Relaxed structures from a DFT study of Co on C's site in C (Fd-3m)

They can include metastable forms and reference structures, such as a clean host or a free molecule. Learned potentials proposed many of the starting structures, and made any amorphous part.

A periodic cell (C255Co, charge +1), relaxed in HSE06:
256
Lattice="-7.0907 7.0907 7.0907 7.0907 -7.0907 7.0907 7.0907 7.0907 -7.0907" pbc="T T T"
C 6.202 6.203 -6.201
C 7.087 5.32 -5.317
C 5.317 7.09 -5.315
C 6.202 4.432 -4.431
C 4.431 6.204 -4.43
C 3.547 3.546 -3.544
C 7.088 3.546 -3.545
C 5.317 5.318 -3.545
C 3.547 7.093 -3.545
C 2.663 2.661 -2.657
C 6.203 2.658 -2.66
C 9.739 2.658 -2.659
C 4.432 4.432 -2.659
C 7.973 4.433 -2.66
C 2.664 6.21 -2.658
C 6.203 6.204 -2.66
C 4.432 7.978 -2.659
C 3.547 1.773 -1.772
C 7.088 1.772 -1.772
C 1.782 3.55 -1.768
C 5.318 3.543 -1.775
C 8.859 3.546 -1.772
C 3.547 5.32 -1.773
C 7.089 5.317 -1.775
C 1.774 7.093 -1.773
C 5.318 7.09 -1.774
C 3.544 8.864 -1.774
C 10.611 1.771 -1.748
C 2.661 0.888 -0.885
C 6.202 0.887 -0.886
C 9.727 0.88 -0.864
C 0.907 2.665 -0.864
C 4.432 2.659 -0.886
C 7.973 2.657 -0.885
C 2.664 4.435 -0.883
C 6.204 4.426 -0.891
C 0.889 6.21 -0.883
C 4.433 6.203 -0.889
C 2.657 7.979 -0.889
C 0 -0.001 0.004
C 3.545 0.003 -0.001
C 7.087 0.001 0.002
C 10.631 -0.005 0.01
C 1.782 1.773 0.01
C 5.317 1.773 0
C 8.853 1.772 0.01
C 0.004 3.55 0.01
C 3.547 3.545 0.002
C 7.089 3.543 -0.001
C 1.774 5.32 0.002
C 5.318 5.308 -0.009
C -0.001 7.093 0.002
C 3.544 7.09 -0.003
C 1.762 8.864 -0.009
C 2.655 -0.881 0.884
C 6.202 -0.883 0.886
C 9.746 -0.89 0.893
C 0.887 0.888 0.89
C 4.431 0.888 0.887
C 7.971 0.886 0.892
C 11.52 0.885 0.891
C -0.885 2.661 0.891
C 2.664 2.66 0.892
C 6.203 2.658 0.887
C 9.748 2.657 0.89
C 0.889 4.435 0.893
C 4.433 4.429 0.886
C 7.98 4.426 0.884
C -0.886 6.21 0.892
C 2.66 6.206 0.888
C 6.21 6.183 0.865
C 0.883 7.979 0.886
C 4.432 7.978 0.876
C 2.637 9.756 0.865
C 0.88 11.526 0.884
C 5.32 7.067 1.749
C 3.52 8.866 1.749
C 3.54 -1.763 1.769
C 7.091 -1.769 1.773
C 10.636 -1.774 1.776
C 1.771 0.003 1.774
C 5.317 0.002 1.773
C 8.861 0.001 1.776
C 0 1.773 1.775
C 3.547 1.773 1.775
C 7.088 1.772 1.775
C 10.635 1.772 1.775
C -1.773 3.546 1.775
C 1.774 3.545 1.776
C 5.318 3.543 1.773
C 8.864 3.543 1.774
C -0.001 5.32 1.776
C 3.544 5.314 1.773
C 7.095 5.308 1.769
C -1.773 7.093 1.775
C 1.768 7.09 1.773
C -0.003 8.864 1.773
C -1.774 10.634 1.775
C 1.762 10.641 1.769
C 9.752 -2.658 2.661
C 2.637 -2.637 2.653
C 6.203 -2.649 2.66
C 0.88 -0.881 2.659
C 4.43 -0.882 2.658
C 7.978 -0.883 2.661
C -0.888 0.887 2.66
C 2.658 0.888 2.66
C 6.203 0.887 2.66
C 9.749 0.887 2.661
C -2.659 2.658 2.66
C 0.886 2.659 2.661
C 4.432 2.658 2.66
C 7.976 2.658 2.66
C -0.887 4.432 2.661
C 2.657 4.429 2.661
C 6.205 4.427 2.658
C -2.658 6.204 2.66
C 0.883 6.203 2.661
C 4.432 6.194 2.66
C -0.888 7.978 2.66
C 2.648 7.978 2.66
C -2.659 9.749 2.66
C 0.881 9.751 2.658
C 3.521 -3.521 3.544
C 7.114 -3.521 3.548
C 1.762 -1.763 3.545
C 5.317 -1.766 3.546
C 8.873 -1.763 3.546
C -0.003 0.002 3.545
C 3.544 0.002 3.545
C 7.09 0.002 3.546
C -1.773 1.773 3.546
C 1.772 1.773 3.546
C 5.317 1.773 3.546
C 8.863 1.773 3.546
C -3.544 3.543 3.545
C -0.003 3.543 3.546
C 3.544 3.543 3.546
C 7.09 3.543 3.545
C -1.773 5.318 3.546
C 1.762 5.308 3.546
C 5.317 5.312 3.546
C -3.544 7.09 3.545
C -0.003 7.09 3.546
C 3.52 7.067 3.548
C -1.773 8.863 3.546
C 1.766 8.863 3.546
C 4.432 -2.649 4.431
C 7.998 -2.637 4.438
C 2.657 -0.883 4.43
C 6.205 -0.882 4.434
C 0.886 0.887 4.431
C 4.432 0.887 4.431
C 7.976 0.888 4.432
C -0.888 2.658 4.431
C 2.658 2.658 4.432
C 6.203 2.658 4.431
C 9.749 2.659 4.431
C -2.659 4.432 4.431
C 0.88 4.426 4.433
C 4.43 4.427 4.434
C 7.977 4.429 4.43
C -4.429 6.203 4.43
C -0.888 6.204 4.432
C 2.637 6.183 4.438
C 6.203 6.194 4.431
C -2.659 7.978 4.431
C 0.881 7.976 4.434
C 6.316 -4.319 4.545
C 4.318 7.865 4.545
C 7.114 -5.316 5.343
C 5.32 -3.521 5.343
C 3.544 -1.769 5.319
C 7.095 -1.763 5.323
C 1.774 0.001 5.316
C 5.318 0.002 5.319
C 0 1.772 5.316
C 3.547 1.772 5.316
C 7.088 1.773 5.316
C -1.774 3.546 5.316
C 1.771 3.543 5.318
C 5.317 3.543 5.319
C 8.861 3.545 5.316
C -3.545 5.32 5.316
C -0.003 5.317 5.318
C 3.54 5.308 5.323
C 7.091 5.314 5.319
C -5.315 7.09 5.319
C -1.774 7.093 5.316
C 1.762 7.086 5.323
C 5.315 7.067 5.343
C 6.203 -6.204 6.215
C 4.432 -4.432 6.215
C 2.659 -2.66 6.204
C 6.21 -2.637 6.227
C 0.889 -0.89 6.199
C 4.433 -0.883 6.206
C -0.885 0.885 6.2
C 2.664 0.886 6.199
C 6.203 0.888 6.205
C -2.661 2.661 6.2
C 0.887 2.657 6.202
C 4.431 2.658 6.205
C 7.971 2.66 6.199
C -4.436 4.435 6.199
C -0.889 4.433 6.202
C 2.655 4.426 6.208
C 6.202 4.429 6.206
C -2.66 6.21 6.199
C 0.88 6.201 6.208
C 4.425 6.183 6.227
C 5.317 -5.318 7.097
C 3.544 -3.545 7.095
C 1.774 -1.775 7.089
C 5.318 -1.763 7.101
C 0.004 -0.005 7.082
C 3.547 0.001 7.09
C -1.773 1.773 7.085
C 1.782 1.772 7.081
C 5.317 1.773 7.091
C -3.551 3.55 7.082
C 0 3.546 7.087
C 3.545 3.543 7.093
C 7.087 3.545 7.09
C -5.321 5.32 7.089
C -1.774 5.328 7.081
C 1.77 5.316 7.093
C 5.317 5.308 7.101
C 4.433 -2.658 7.981
C 2.664 -0.89 7.974
C 0.907 0.88 7.956
C 4.432 0.887 7.977
C -0.888 2.658 7.967
C 2.661 2.657 7.976
C 6.202 2.659 7.977
C 0.885 4.431 7.979
C 4.43 4.426 7.983
C -2.666 4.454 7.956
C 0.024 1.771 8.84
C -1.776 3.57 8.84
C 3.547 -1.774 8.864
C 1.782 -0.005 8.859
C 3.547 1.772 8.863
C 1.776 3.546 8.863
C -0.774 0.774 9.638
C -2.772 2.771 9.638
C 2.664 -2.664 9.75
C 0.907 -0.908 9.744
C 2.663 0.885 9.749
C 0.896 2.658 9.751
C 1.782 -1.782 10.636
C 0.024 -0.024 10.634
Co -1.773 1.772 10.636
C 1.778 1.773 10.637
C 0.896 0.887 11.522
C 0.885 -0.885 13.294

A periodic cell (C255Co, net moment 1 μB), relaxed in HSE06:
256
Lattice="-7.0907 7.0907 7.0907 7.0907 -7.0907 7.0907 7.0907 7.0907 -7.0907" pbc="T T T"
C 7.09 7.089 -7.084
C 6.202 6.199 -6.197
C 7.088 5.319 -5.315
C 5.317 7.089 -5.313
C 6.204 4.43 -4.429
C 4.431 6.203 -4.428
C 6.202 7.978 -4.43
C 3.545 3.544 -3.543
C 7.091 3.545 -3.545
C 5.318 5.317 -3.544
C 3.546 7.092 -3.544
C 2.659 2.66 -2.658
C 6.205 2.658 -2.66
C 4.431 4.431 -2.658
C 7.977 4.432 -2.661
C 2.662 6.209 -2.659
C 6.204 6.204 -2.659
C 4.432 7.978 -2.66
C 3.545 1.774 -1.773
C 7.091 1.773 -1.773
C 1.776 3.548 -1.77
C 5.318 3.543 -1.774
C 8.868 3.543 -1.775
C 3.546 5.319 -1.773
C 7.091 5.316 -1.774
C 1.773 7.093 -1.773
C 5.318 7.09 -1.774
C 3.544 8.864 -1.775
C 10.618 1.754 -1.738
C 2.659 0.889 -0.887
C 6.204 0.889 -0.888
C 9.727 0.88 -0.859
C 13.293 0.879 -0.872
C 0.9 2.659 -0.869
C 4.431 2.659 -0.887
C 7.977 2.657 -0.886
C 11.523 2.655 -0.876
C 2.661 4.434 -0.884
C 6.204 4.427 -0.891
C 0.888 6.208 -0.884
C 4.432 6.203 -0.889
C 2.657 7.979 -0.89
C 3.544 0.006 -0.005
C 7.088 0.003 0.001
C 10.631 -0.011 0.016
C 1.779 1.774 0.009
C 5.318 1.774 -0.001
C 8.852 1.77 0.013
C 12.409 1.769 0.007
C 0.002 3.548 0.007
C 3.546 3.545 0.001
C 7.091 3.544 -0.002
C 1.774 5.32 0.002
C 5.318 5.31 -0.008
C 0 7.093 0.002
C 3.546 7.092 -0.003
C 1.762 8.866 -0.013
C 2.655 -0.877 0.882
C 6.202 -0.879 0.881
C 9.745 -0.891 0.896
C 0.886 0.887 0.89
C 4.431 0.89 0.885
C 7.97 0.887 0.893
C 11.52 0.883 0.893
C -0.886 2.659 0.891
C 2.662 2.659 0.891
C 6.204 2.659 0.886
C 9.748 2.657 0.89
C 0.888 4.434 0.891
C 4.432 4.429 0.886
C 7.979 4.428 0.884
C -0.886 6.209 0.891
C 2.662 6.206 0.888
C 6.205 6.188 0.87
C 0.886 7.979 0.886
C 4.432 7.981 0.876
C -0.887 9.747 0.889
C 2.636 9.756 0.859
C 0.881 11.525 0.884
C 3.527 8.882 1.738
C 3.541 -1.756 1.762
C 7.09 -1.766 1.771
C 10.635 -1.778 1.779
C 1.77 0.004 1.773
C 5.317 0.004 1.771
C 8.861 0 1.777
C -0.001 1.773 1.775
C 3.546 1.774 1.774
C 7.087 1.773 1.776
C 10.635 1.772 1.776
C -1.773 3.546 1.775
C 1.773 3.545 1.775
C 5.318 3.544 1.773
C 8.864 3.543 1.774
C 0 5.32 1.775
C 3.546 5.315 1.774
C 7.093 5.311 1.77
C -1.773 7.093 1.775
C 1.777 7.093 1.775
C 5.322 7.073 1.755
C 0 8.863 1.774
C -1.774 10.629 1.78
C 1.764 10.642 1.767
C 9.75 -2.659 2.662
C 2.636 -2.632 2.653
C 6.202 -2.645 2.652
C 0.88 -0.88 2.66
C 4.429 -0.879 2.656
C 7.977 -0.883 2.66
C 2.658 0.888 2.659
C 6.202 0.888 2.66
C 9.749 0.886 2.661
C -2.659 2.659 2.66
C 0.885 2.659 2.66
C 4.432 2.658 2.66
C 7.976 2.658 2.66
C -0.887 4.432 2.66
C 2.657 4.428 2.661
C 6.204 4.428 2.659
C -2.659 6.205 2.659
C 0.886 6.204 2.661
C 4.432 6.194 2.664
C 7.991 6.187 2.659
C -0.886 7.978 2.66
C 2.664 7.983 2.665
C -2.659 9.747 2.662
C 0.886 9.751 2.658
C 3.528 -3.511 3.527
C 7.105 -3.526 3.548
C 1.762 -1.76 3.543
C 5.318 -1.766 3.542
C 8.87 -1.764 3.547
C -0.004 0.003 3.546
C 3.544 0.003 3.545
C 7.09 0.002 3.546
C -1.774 1.773 3.546
C 1.772 1.773 3.546
C 5.317 1.773 3.546
C 8.862 1.773 3.546
C -3.544 3.544 3.544
C -0.004 3.543 3.546
C 3.544 3.542 3.547
C 7.09 3.543 3.545
C -1.773 5.319 3.544
C 1.762 5.305 3.548
C 5.318 5.311 3.549
C 8.87 5.31 3.544
C 0 7.091 3.545
C 7.105 7.072 3.544
C -1.773 8.863 3.546
C 1.775 8.863 3.546
Co 5.212 8.864 3.545
C 3.528 7.056 3.565
C 4.432 -2.649 4.428
C 7.991 -2.642 4.432
C 2.657 -0.883 4.43
C 6.204 -0.882 4.432
C 0.885 0.887 4.431
C 4.432 0.887 4.431
C 7.976 0.887 4.431
C -0.889 2.658 4.43
C 2.658 2.657 4.432
C 6.202 2.657 4.431
C 9.749 2.659 4.43
C -2.66 4.433 4.429
C 0.88 4.425 4.431
C 4.429 4.425 4.436
C 7.977 4.428 4.431
C -0.887 6.207 4.43
C 2.637 6.177 4.438
C 6.202 6.191 4.44
C -2.659 7.98 4.429
C 0.886 7.976 4.433
C 2.664 9.744 4.427
C 6.293 -4.349 4.515
C 4.335 7.813 4.596
C 7.105 -5.316 5.338
C 5.322 -3.528 5.336
C 3.546 -1.769 5.317
C 7.093 -1.766 5.321
C 1.773 0.001 5.316
C 5.318 0.002 5.319
C -0.001 1.772 5.316
C 3.546 1.772 5.317
C 7.087 1.773 5.315
C -1.774 3.548 5.314
C 1.77 3.541 5.318
C 5.317 3.541 5.32
C 8.861 3.545 5.314
C -3.547 5.323 5.312
C -0.003 5.318 5.316
C 3.541 5.302 5.329
C 7.09 5.311 5.321
C -5.319 7.092 5.318
C -1.774 7.098 5.311
C 1.764 7.085 5.325
C 5.309 7.035 5.374
C 2.662 -2.661 6.203
C 6.205 -2.643 6.221
C 0.888 -0.888 6.201
C 4.432 -0.884 6.206
C -0.886 0.886 6.201
C 2.662 0.886 6.201
C 6.204 0.887 6.205
C -2.661 2.663 6.198
C 0.886 2.658 6.201
C 4.431 2.656 6.206
C 7.97 2.659 6.198
C -4.436 4.437 6.196
C -0.889 4.437 6.197
C 2.655 4.423 6.21
C 6.202 4.424 6.21
C -2.66 6.218 6.191
C 0.881 6.202 6.207
C 4.431 6.162 6.247
C 7.975 6.205 6.205
C 3.546 -3.547 7.094
C 1.774 -1.775 7.089
C 5.318 -1.765 7.099
C 0.002 -0.003 7.084
C 3.546 0 7.09
C -1.773 1.776 7.084
C 1.779 1.771 7.083
C 5.318 1.771 7.092
C 0 3.548 7.084
C 3.544 3.539 7.096
C 7.088 3.543 7.09
C -3.55 3.556 7.075
C -5.321 5.321 7.088
C -1.775 5.342 7.068
C 1.77 5.315 7.094
C 5.315 5.295 7.114
C -2.659 4.474 7.935
C 4.432 -2.658 7.98
C 2.661 -0.888 7.975
C 0.9 0.886 7.96
C 4.431 0.886 7.978
C -0.889 2.667 7.964
C 2.659 2.656 7.978
C 0.884 4.432 7.978
C 4.431 4.418 7.991
C 0.014 1.771 8.844
C -1.782 3.601 8.808
C 3.546 -1.773 8.864
C 1.776 -0.003 8.861
C 3.545 1.771 8.865
C 1.772 3.545 8.864
C -2.756 2.824 9.585
C 2.662 -2.663 9.75
C -0.798 0.803 9.667
C 2.659 0.886 9.749
C 0.888 2.659 9.75
C 3.545 0.001 10.635
C 1.772 1.773 10.636
C 2.659 -0.886 11.52
C 0.888 0.886 11.523

A periodic cell (C255Co, charge -1, net moment 2 μB), relaxed in HSE06:
256
Lattice="-7.0907 7.0907 7.0907 7.0907 -7.0907 7.0907 7.0907 7.0907 -7.0907" pbc="T T T"
C 6.202 6.202 -6.2
C 7.087 5.32 -5.317
C 5.317 7.09 -5.316
C 6.204 4.431 -4.43
C 4.433 6.205 -4.43
C 3.547 3.546 -3.543
C 7.09 3.545 -3.546
C 5.319 5.318 -3.544
C 3.55 7.096 -3.544
C 2.663 2.662 -2.656
C 6.204 2.658 -2.659
C 4.433 4.432 -2.658
C 7.976 4.432 -2.66
C 2.669 6.215 -2.659
C 6.204 6.205 -2.659
C 4.433 7.98 -2.66
C 3.547 1.774 -1.772
C 7.09 1.772 -1.773
C 5.319 3.544 -1.774
C 8.865 3.541 -1.776
C 1.787 3.553 -1.765
C 3.55 5.322 -1.772
C 7.091 5.316 -1.774
C 1.775 7.095 -1.774
C 5.319 7.091 -1.773
C 3.544 8.865 -1.775
C 2.663 0.889 -0.883
C 6.204 0.888 -0.887
C 9.726 0.882 -0.863
C 0.92 2.658 -0.853
C 4.433 2.659 -0.885
C 7.976 2.657 -0.886
C 2.667 4.436 -0.882
C 6.204 4.428 -0.89
C 0.889 6.211 -0.883
C 4.433 6.205 -0.888
C 2.656 7.98 -0.891
C -0.002 0.001 0.002
C 3.546 0.004 -0.003
C 7.087 0.001 0.002
C 10.631 -0.009 0.011
C 1.791 1.776 0.019
C 5.318 1.773 0
C 8.851 1.769 0.012
C 0.008 3.55 0.011
C 3.55 3.546 0.004
C 7.091 3.544 -0.001
C 1.775 5.321 0.003
C 5.319 5.311 -0.007
C -0.001 7.094 0.002
C 3.545 7.093 -0.002
C 1.754 8.867 -0.019
C 2.656 -0.88 0.883
C 6.202 -0.883 0.884
C 9.746 -0.89 0.893
C 0.889 0.888 0.891
C 4.433 0.888 0.887
C 7.97 0.887 0.893
C 11.521 0.884 0.889
C -0.885 2.66 0.889
C 2.669 2.658 0.897
C 6.204 2.659 0.887
C 9.749 2.657 0.887
C 0.889 4.434 0.893
C 4.433 4.43 0.887
C 7.978 4.429 0.885
C -0.888 6.211 0.893
C 2.66 6.206 0.888
C 6.201 6.19 0.873
C 0.882 7.978 0.884
C 4.427 7.981 0.88
C -0.888 9.748 0.887
C 2.625 9.749 0.852
C 0.879 11.525 0.883
C 3.51 8.882 1.731
C 3.541 -1.762 1.764
C 7.089 -1.771 1.774
C 10.637 -1.776 1.777
C 1.77 0.003 1.774
C 5.317 0.001 1.773
C 8.861 0.001 1.776
C 0 1.773 1.774
C 3.55 1.773 1.778
C 7.087 1.772 1.776
C 10.636 1.772 1.773
C -1.773 3.545 1.773
C 1.775 3.544 1.777
C 5.319 3.545 1.774
C 8.864 3.544 1.772
C -0.001 5.32 1.776
C 3.545 5.316 1.775
C 7.092 5.314 1.771
C -1.773 7.094 1.776
C 1.77 7.092 1.774
C 5.321 7.077 1.759
C -0.002 8.864 1.773
C -1.774 10.631 1.778
C 1.761 10.64 1.764
C 6.204 -2.655 2.659
C 9.754 -2.656 2.662
C 2.636 -2.636 2.655
C 0.879 -0.88 2.66
C 4.431 -0.884 2.657
C 7.979 -0.883 2.661
C -0.888 0.888 2.66
C 2.659 0.887 2.661
C 6.203 0.887 2.661
C 9.75 0.888 2.66
C -2.659 2.658 2.659
C 0.885 2.657 2.661
C 4.433 2.658 2.662
C 7.976 2.659 2.659
C -0.888 4.431 2.66
C 2.656 4.427 2.662
C 6.204 4.43 2.659
C -2.659 6.205 2.659
C 0.882 6.202 2.661
C 4.427 6.198 2.664
C -0.888 7.978 2.661
C 2.655 7.977 2.659
C -2.659 9.748 2.662
C 0.884 9.75 2.657
C 1.761 -1.761 3.542
C 5.32 -1.772 3.543
C 8.882 -1.754 3.549
C -0.004 0.003 3.545
C 3.545 0 3.545
C 7.091 0.001 3.546
C -1.774 1.773 3.545
C 1.772 1.772 3.546
C 5.317 1.772 3.546
C 8.863 1.773 3.545
C -3.544 3.544 3.544
C -0.006 3.54 3.546
C 3.544 3.543 3.547
C 7.089 3.545 3.545
C -1.774 5.318 3.545
C 1.754 5.299 3.549
C 5.316 5.315 3.547
C -3.545 7.092 3.545
C -0.002 7.09 3.546
C -1.773 8.864 3.546
C 1.771 8.861 3.543
C 7.132 -3.51 3.565
C 3.51 7.049 3.565
C 4.438 -2.66 4.425
C 8.011 -2.626 4.431
C 2.658 -0.886 4.43
C 6.206 -0.884 4.433
C 0.885 0.886 4.432
C 4.432 0.886 4.431
C 7.976 0.888 4.43
C -0.889 2.657 4.431
C 2.658 2.657 4.432
C 6.201 2.658 4.43
C 9.749 2.659 4.43
C -2.66 4.432 4.43
C 0.875 4.421 4.431
C 4.429 4.427 4.435
C 7.976 4.43 4.43
C -4.431 6.205 4.43
C -0.888 6.205 4.43
C 2.626 6.17 4.431
C 6.2 6.198 4.437
C -2.659 7.98 4.43
C 0.883 7.975 4.433
C 2.659 9.743 4.425
C 6.37 -4.309 4.556
C 4.308 7.811 4.556
C 5.343 -3.524 5.34
C 3.549 -1.775 5.315
C 7.099 -1.762 5.323
C 1.774 -0.001 5.317
C 5.318 0 5.318
C -0.001 1.772 5.318
C 3.546 1.771 5.317
C 7.085 1.773 5.313
C -1.775 3.546 5.316
C 1.768 3.54 5.319
C 5.316 3.543 5.319
C 8.859 3.546 5.313
C -3.547 5.322 5.313
C -0.005 5.315 5.317
C 3.537 5.304 5.326
C 7.088 5.316 5.318
C -5.316 7.093 5.318
C -1.774 7.096 5.313
C 1.761 7.082 5.323
C 3.523 8.838 5.34
C 7.132 -5.299 5.354
C 5.299 7.049 5.354
C 6.204 -6.205 6.209
C 4.438 -4.438 6.204
C 2.662 -2.663 6.201
C 6.208 -2.636 6.228
C 0.887 -0.888 6.202
C 4.433 -0.886 6.205
C -0.887 0.886 6.203
C 2.662 0.886 6.201
C 6.203 0.887 6.204
C -2.662 2.662 6.2
C 0.886 2.657 6.203
C 4.431 2.657 6.205
C 7.966 2.658 6.194
C -4.436 4.436 6.196
C -0.89 4.435 6.2
C 2.655 4.423 6.209
C 6.201 4.427 6.208
C -2.659 6.215 6.194
C 0.879 6.201 6.207
C 4.432 6.17 6.238
C 5.32 -5.321 7.092
C 3.549 -3.549 7.089
C 1.775 -1.775 7.089
C 5.321 -1.761 7.103
C 0.001 -0.002 7.087
C 3.546 -0.001 7.089
C -1.775 1.774 7.088
C 1.779 1.771 7.084
C 5.317 1.772 7.091
C -0.003 3.545 7.088
C 3.544 3.54 7.095
C 7.086 3.544 7.088
C -3.553 3.553 7.077
C -5.321 5.321 7.088
C -1.777 5.336 7.072
C 1.769 5.315 7.094
C 5.314 5.299 7.109
C -2.659 4.465 7.943
C 4.433 -2.659 7.978
C 2.661 -0.888 7.976
C 0.9 0.889 7.963
C 4.431 0.886 7.978
C -0.891 2.664 7.97
C 2.66 2.657 7.978
C 0.884 4.43 7.979
C 4.432 4.421 7.988
C 0.013 1.769 8.85
C -1.792 3.58 8.822
C 3.546 -1.774 8.863
C 1.776 -0.002 8.862
C 3.545 1.772 8.865
C 1.775 3.545 8.866
C -2.782 2.782 9.584
C 2.662 -2.663 9.75
C -0.811 0.81 9.673
C 0.9 -0.9 9.753
C 2.66 0.886 9.75
C 0.893 2.664 9.754
C 1.779 -1.78 10.634
C 0.013 -0.013 10.633
C 1.775 1.774 10.638
C -3.567 3.567 10.611
Co -1.819 1.818 10.682
C 0.892 0.891 11.527
C 0.884 -0.885 13.294
